Relaxed structures from a DFT study of a free-standing (111) film of 5 cation layers cut from monoclinic (P21/c) HfO2; with 1 × (O added as a peroxide) on each face per 49 Å² cell

They can include metastable forms, forms that only their symmetry keeps from distorting, and reference structures, such as a clean host or a free molecule. Many lattices were held, and may come from another functional. Learned potentials proposed many of the starting structures, and made any amorphous part.

A film (20 Hf and 42 O atoms), relaxed in r2SCAN+rVV10:
62
Lattice="7.2621 0 0 -3.1046 6.6914 0 0 0 27.5" pbc="T T F"
O -1.159 6.046 7.008
O -0.205 1.132 7.215
O -1.033 2.373 7.244
O 1.714 5.378 7.286
O 3.458 2.075 7.571
Hf 5.122 0.733 8.035
Hf 1.774 1.033 8.02
Hf -0.201 4.699 8.138
Hf 3.111 4.158 8.307
O 1.27 3.161 8.616
O 5.131 4.221 8.753
O 0.164 6.586 9.103
O 3.079 5.997 9.252
O 5.424 1.644 9.808
O 1.105 0.949 10.006
O 3.205 3.44 10.246
O -0.163 4.363 10.375
Hf 5.215 3.434 10.737
Hf 1.328 2.912 10.851
Hf 6.484 0.237 11.015
Hf -0.475 6.442 11.116
O -2.374 5.489 11.467
O 1.503 6.482 11.639
O -0.48 2.199 11.849
O 2.376 1.51 12.09
O 1.784 3.933 12.579
O 4.638 3.242 12.803
O -0.425 5.604 13.069
O 3.444 6.641 13.245
Hf 1.556 5.668 13.606
Hf -2.321 5.182 13.681
Hf 2.789 2.523 13.819
Hf 6.174 2.037 13.894
O 4.286 1.065 14.255
O 0.893 2.101 14.431
O 3.091 4.464 14.697
O -1.316 3.773 14.921
O -1.908 6.196 15.41
O 0.948 5.507 15.651
O 6.227 1.224 15.861
O 2.842 2.217 16.033
Hf 0.943 1.264 16.384
Hf 4.351 0.777 16.485
Hf -0.86 4.794 16.649
Hf 2.515 4.271 16.763
O 0.63 3.343 17.125
O 4.525 4.266 17.254
O 2.467 0.065 17.494
O 2.307 6.062 17.692
O 4.65 1.709 18.248
O 0.303 1.12 18.397
O 2.598 3.485 18.748
O -0.802 4.545 18.883
Hf 4.619 3.548 19.193
Hf 0.669 3.007 19.362
Hf 5.712 0.282 19.465
Hf -1.306 6.673 19.48
O 4.271 5.631 19.929
O 6.016 2.328 20.214
O 1.5 5.333 20.255
O 0.672 6.574 20.284
O 1.626 1.66 20.492

A film (20 Hf and 42 O atoms), relaxed in r2SCAN+rVV10:
62
Lattice="7.2621 0 0 -3.1046 6.6914 0 0 0 27.8" pbc="T T F"
O -1.144 6.043 6.979
O -0.191 1.126 7.186
O -1.019 2.368 7.216
O 1.727 5.373 7.259
O 3.471 2.071 7.545
Hf 5.135 0.728 8.006
Hf 1.787 1.029 7.993
Hf -0.187 4.695 8.11
Hf 3.124 4.153 8.279
O 1.283 3.156 8.59
O 5.145 4.217 8.724
O 0.178 6.582 9.076
O 3.091 5.992 9.225
O 5.438 1.639 9.779
O 1.119 0.944 9.98
O 3.22 3.435 10.217
O -0.149 4.36 10.347
Hf 5.23 3.429 10.707
Hf 1.343 2.91 10.827
Hf 6.497 0.232 10.987
Hf -0.461 6.438 11.086
O -2.361 5.484 11.438
O 1.515 6.487 11.617
O -0.465 2.192 11.819
O 2.395 1.508 12.062
O 1.797 3.932 12.552
O 4.654 3.235 12.772
O -0.413 5.594 13.037
O 3.459 6.633 13.218
Hf -2.307 5.172 13.646
Hf 1.563 5.672 13.584
Hf 2.805 2.515 13.792
Hf 6.191 2.026 13.864
O 4.298 1.07 14.244
O 0.917 2.083 14.393
O 3.099 4.46 14.657
O -1.315 3.755 14.896
O -1.867 6.172 15.377
O 0.959 5.521 15.628
O 6.253 1.202 15.819
O 2.857 2.219 16.051
Hf 0.972 1.223 16.341
Hf 4.389 0.808 16.505
Hf -0.888 4.747 16.642
Hf 2.477 4.319 16.691
O 0.628 3.316 17.032
O 4.474 4.32 17.217
O 2.532 0.003 17.504
O 2.315 6.089 17.662
O 0.349 1.065 18.312
O 4.785 1.793 18.285
O 2.463 3.696 18.76
O -0.837 4.357 18.907
Hf 0.664 2.844 19.207
Hf 4.434 3.68 19.228
Hf 5.661 0.267 19.474
Hf -1.102 6.588 19.519
O 4.259 5.68 19.932
O 0.818 6.317 20.109
O 1.803 1.648 20.34
O -0.84 1.983 20.529
O 5.132 2.619 20.821

A film (20 Hf and 42 O atoms), relaxed in r2SCAN+rVV10:
62
Lattice="7.2621 0 0 -3.1046 6.6914 0 0 0 28" pbc="T T F"
O -1.134 6.041 7.024
O -0.182 1.126 7.232
O -1.009 2.368 7.262
O 1.737 5.374 7.305
O 3.481 2.071 7.586
Hf 1.797 1.028 8.037
Hf 5.144 0.729 8.052
Hf -0.177 4.695 8.156
Hf 3.134 4.154 8.324
O 1.293 3.155 8.634
O 5.154 4.217 8.769
O 0.187 6.582 9.122
O 3.103 5.993 9.269
O 5.445 1.639 9.825
O 1.128 0.944 10.024
O 3.229 3.437 10.262
O -0.139 4.358 10.391
Hf 5.239 3.43 10.753
Hf 1.352 2.906 10.868
Hf 6.506 0.232 11.032
Hf -0.452 6.438 11.135
O -2.352 5.485 11.485
O 1.526 6.477 11.657
O -0.457 2.195 11.863
O 2.403 1.507 12.108
O 1.809 3.929 12.595
O 4.662 3.238 12.819
O -0.403 5.589 13.084
O 3.467 6.637 13.263
Hf 1.579 5.661 13.623
Hf -2.3 5.176 13.698
Hf 2.811 2.527 13.841
Hf 6.197 2.034 13.907
O 4.305 1.06 14.271
O 0.916 2.091 14.435
O 3.113 4.467 14.716
O -1.312 3.759 14.949
O -1.86 6.187 15.423
O 0.964 5.502 15.665
O 6.252 1.223 15.873
O 2.862 2.223 16.057
Hf 0.972 1.244 16.387
Hf 4.37 0.777 16.478
Hf -0.855 4.774 16.679
Hf 2.522 4.303 16.801
O 0.646 3.31 17.112
O 4.523 4.326 17.3
O 2.54 0.051 17.521
O 2.318 6.102 17.696
O 4.601 1.743 18.272
O 0.351 1.051 18.379
O 2.545 3.651 18.822
O -0.759 4.503 18.904
Hf 0.66 2.851 19.295
Hf 4.602 3.58 19.264
Hf 5.669 0.412 19.455
Hf -0.964 6.643 19.546
O 4.32 5.782 19.942
O 6.081 2.287 20.209
O 0.892 6.437 20.225
O 1.762 1.653 20.439
O 4.422 4.717 20.976
